Relaxed point defects in Bi2GeSe4 (R-3m)

Each is one defect in a periodic cell, named by the atoms that it adds and removes. Nearby atoms may have rearranged, and its site needn't be the most stable one. Unless it was free, the lattice is the bulk crystal's, which may come from another functional.

Bi in place of one Ge atom (Bi33Ge15Se64, charge +1), relaxed in r2SCAN+rVV10:
112
Lattice="8.1833 -4.7246 -13.0384 0 9.4493 -13.0384 8.1833 4.7246 13.0384" pbc="T T T"
Se 8.171 4.72 -20.919
Se 8.198 2.391 -18.218
Se 6.168 5.902 -18.218
Se 10.224 5.903 -18.217
Bi 8.193 0.036 -16.646
Bi 6.148 3.542 -16.6
Bi 10.244 3.542 -16.596
Bi 4.134 7.069 -16.645
Bi 8.193 7.092 -16.597
Bi 12.253 7.07 -16.643
Se 8.177 -2.286 -14.654
Se 2.107 8.236 -14.656
Se 14.259 8.236 -14.65
Se 6.134 1.186 -14.615
Se 10.221 1.187 -14.618
Se 4.092 4.729 -14.616
Se 8.179 4.729 -14.614
Se 12.268 4.73 -14.615
Se 6.134 8.271 -14.617
Se 10.22 8.27 -14.616
Ge 10.255 -1.131 -13.039
Ge 4.09 2.363 -13.038
Ge 8.182 2.369 -13.039
Ge 12.271 2.363 -13.039
Ge 2.078 5.854 -13.04
Ge 6.142 5.907 -13.038
Ge 10.224 5.907 -13.037
Se 8.186 -0.002 -11.468
Se 6.14 3.543 -11.47
Se 10.231 3.543 -11.468
Se 4.095 7.084 -11.468
Se 8.187 7.088 -11.468
Se 12.278 7.087 -11.465
Bi 8.172 -2.345 -9.453
Bi 6.129 1.194 -9.487
Bi 10.21 1.193 -9.486
Bi 4.089 4.725 -9.488
Bi 8.171 4.728 -9.486
Bi 12.251 4.725 -9.483
Bi 2.047 8.263 -9.453
Bi 6.132 8.262 -9.487
Bi 10.211 8.261 -9.481
Bi 14.298 8.261 -9.45
Se 6.124 -1.174 -7.872
Se 10.214 -1.175 -7.871
Se 4.081 2.359 -7.889
Se 8.167 2.363 -7.887
Se 12.256 2.359 -7.889
Se 2.042 5.898 -7.871
Se 6.126 5.9 -7.887
Se 10.211 5.899 -7.884
Se 14.297 5.892 -7.869
Se 4.089 9.438 -7.87
Se 8.168 9.441 -7.888
Se 12.252 9.439 -7.868
Se 4.113 0.014 -5.17
Se 8.196 0.012 -5.15
Se 12.275 0.013 -5.168
Se 2.068 3.558 -5.17
Se 6.152 3.554 -5.154
Se 10.237 3.553 -5.152
Se 14.322 3.553 -5.169
Se 8.195 7.092 -5.153
Se 12.285 7.091 -5.152
Se 6.148 10.627 -5.167
Se 10.242 10.627 -5.168
Se 4.107 7.094 -5.15
Bi 2.067 1.189 -3.589
Bi 6.155 1.192 -3.555
Bi 10.232 1.192 -3.551
Bi 14.316 1.188 -3.585
Bi 4.112 4.728 -3.556
Bi 8.192 4.727 -3.554
Bi 12.275 4.726 -3.553
Bi 6.152 8.259 -3.552
Bi 10.236 8.259 -3.554
Bi 8.193 11.797 -3.584
Se 4.087 2.364 -1.573
Se 8.177 2.367 -1.571
Se 12.271 2.368 -1.57
Se 6.131 5.909 -1.57
Se 10.224 5.909 -1.57
Se 8.179 9.452 -1.571
Ge 4.151 0.006 -0.002
Ge 8.181 0.003 -0.001
Ge 12.213 0.002 0.007
Ge 6.139 3.548 -0.001
Ge 10.223 3.548 0
Ge 14.289 3.597 -0.003
Ge 8.181 7.082 0
Ge 6.107 10.58 0
Se 2.107 1.215 1.61
Se 6.142 1.184 1.578
Se 10.232 1.181 1.577
Se 14.257 1.213 1.617
Se 4.096 4.724 1.577
Se 8.185 4.723 1.575
Se 12.272 4.724 1.578
Se 6.141 8.265 1.578
Se 10.23 8.264 1.576
Se 8.187 11.738 1.616
Bi 4.109 2.382 3.605
Bi 8.171 2.361 3.561
Bi 12.231 2.383 3.607
Bi 6.12 5.91 3.558
Bi 10.218 5.91 3.559
Bi 8.17 9.414 3.606
Se 6.14 3.549 5.179
Se 10.197 3.55 5.179
Se 8.167 7.061 5.178
Se 8.193 4.732 7.881
Bi 8.181 4.723 13.038

Ge in place of one Bi atom (Bi31Ge17Se64, charge -1), relaxed in r2SCAN+rVV10:
112
Lattice="8.1833 -4.7246 -13.0384 0 9.4493 -13.0384 8.1833 4.7246 13.0384" pbc="T T T"
Se 8.164 4.717 -20.934
Se 8.198 2.371 -18.193
Se 6.152 5.913 -18.192
Se 10.245 5.916 -18.192
Bi 8.198 0.002 -16.584
Bi 6.152 3.544 -16.591
Bi 10.255 3.541 -16.6
Bi 4.11 7.089 -16.584
Bi 8.201 7.098 -16.597
Bi 12.294 7.089 -16.582
Se 8.181 -2.355 -14.611
Se 6.141 1.186 -14.612
Se 10.216 1.186 -14.613
Se 4.098 4.736 -14.608
Se 8.181 4.73 -14.612
Se 12.274 4.739 -14.611
Se 2.047 8.276 -14.611
Se 6.135 8.27 -14.61
Se 10.234 8.266 -14.612
Se 14.322 8.273 -14.611
Ge 6.129 -1.171 -13.034
Ge 10.232 -1.171 -13.037
Ge 4.192 2.422 -12.962
Ge 8.183 2.379 -13.028
Ge 12.174 2.421 -12.97
Ge 6.145 5.898 -13.034
Ge 10.215 5.906 -13.033
Ge 14.311 5.897 -13.037
Ge 8.179 9.329 -12.965
Ge 12.264 9.448 -13.033
Se 8.177 0.004 -11.462
Se 6.117 3.531 -11.502
Se 10.236 3.533 -11.495
Se 4.096 7.08 -11.463
Se 8.182 7.095 -11.495
Se 12.264 7.075 -11.46
Bi 8.159 -2.353 -9.488
Bi 6.142 1.23 -9.474
Bi 10.178 1.227 -9.473
Bi 4.126 4.725 -9.475
Bi 12.199 4.719 -9.469
Bi 6.143 8.222 -9.474
Bi 10.179 8.222 -9.471
Bi 2.031 8.263 -9.491
Bi 14.287 8.262 -9.486
Ge 8.171 4.729 -9.353
Se 6.126 -1.165 -7.896
Se 10.202 -1.168 -7.898
Se 4.073 2.359 -7.882
Se 12.25 2.355 -7.876
Se 8.165 2.493 -7.927
Se 6.24 5.833 -7.933
Se 10.09 5.828 -7.921
Se 2.048 5.894 -7.898
Se 14.282 5.893 -7.896
Se 4.088 9.426 -7.898
Se 8.165 9.438 -7.877
Se 12.243 9.425 -7.894
Se 8.195 0.015 -5.155
Se 10.254 3.54 -5.152
Se 2.054 3.552 -5.152
Se 4.112 7.093 -5.156
Se 12.286 7.09 -5.151
Se 6.152 10.64 -5.15
Se 4.103 0.005 -5.149
Se 12.286 0.006 -5.148
Se 6.132 3.543 -5.148
Se 14.331 3.551 -5.148
Se 8.197 7.114 -5.149
Se 10.247 10.639 -5.148
Bi 2.061 1.185 -3.56
Bi 6.157 1.196 -3.55
Bi 14.334 1.185 -3.559
Bi 4.121 4.725 -3.552
Bi 8.202 11.812 -3.559
Bi 10.236 1.2 -3.548
Bi 8.2 4.729 -3.495
Bi 12.273 4.727 -3.544
Bi 6.163 8.26 -3.549
Bi 10.24 8.256 -3.547
Se 4.084 2.368 -1.57
Se 8.183 2.397 -1.595
Se 12.276 2.365 -1.566
Se 6.159 5.9 -1.595
Se 10.2 5.895 -1.597
Se 8.182 9.458 -1.567
Ge 4.1 0.002 0.001
Ge 16.362 0.001 -0.002
Ge 10.216 3.545 -0.016
Ge 6.139 3.551 -0.013
Ge 8.175 7.082 -0.011
Ge 10.229 10.624 0.004
Se 2.042 1.177 1.568
Se 6.134 1.169 1.574
Se 10.229 1.164 1.58
Se 14.314 1.173 1.569
Se 4.079 4.722 1.574
Se 8.174 4.718 1.577
Se 12.279 4.72 1.578
Se 6.124 8.266 1.577
Se 10.23 8.27 1.575
Se 8.179 11.805 1.568
Bi 4.069 2.361 3.544
Bi 8.161 2.35 3.546
Bi 12.248 2.365 3.546
Bi 6.103 5.907 3.547
Bi 10.215 5.913 3.542
Bi 8.161 9.447 3.545
Se 6.12 3.535 5.144
Se 10.208 3.54 5.143
Se 8.164 7.077 5.142
Se 8.195 4.732 7.88
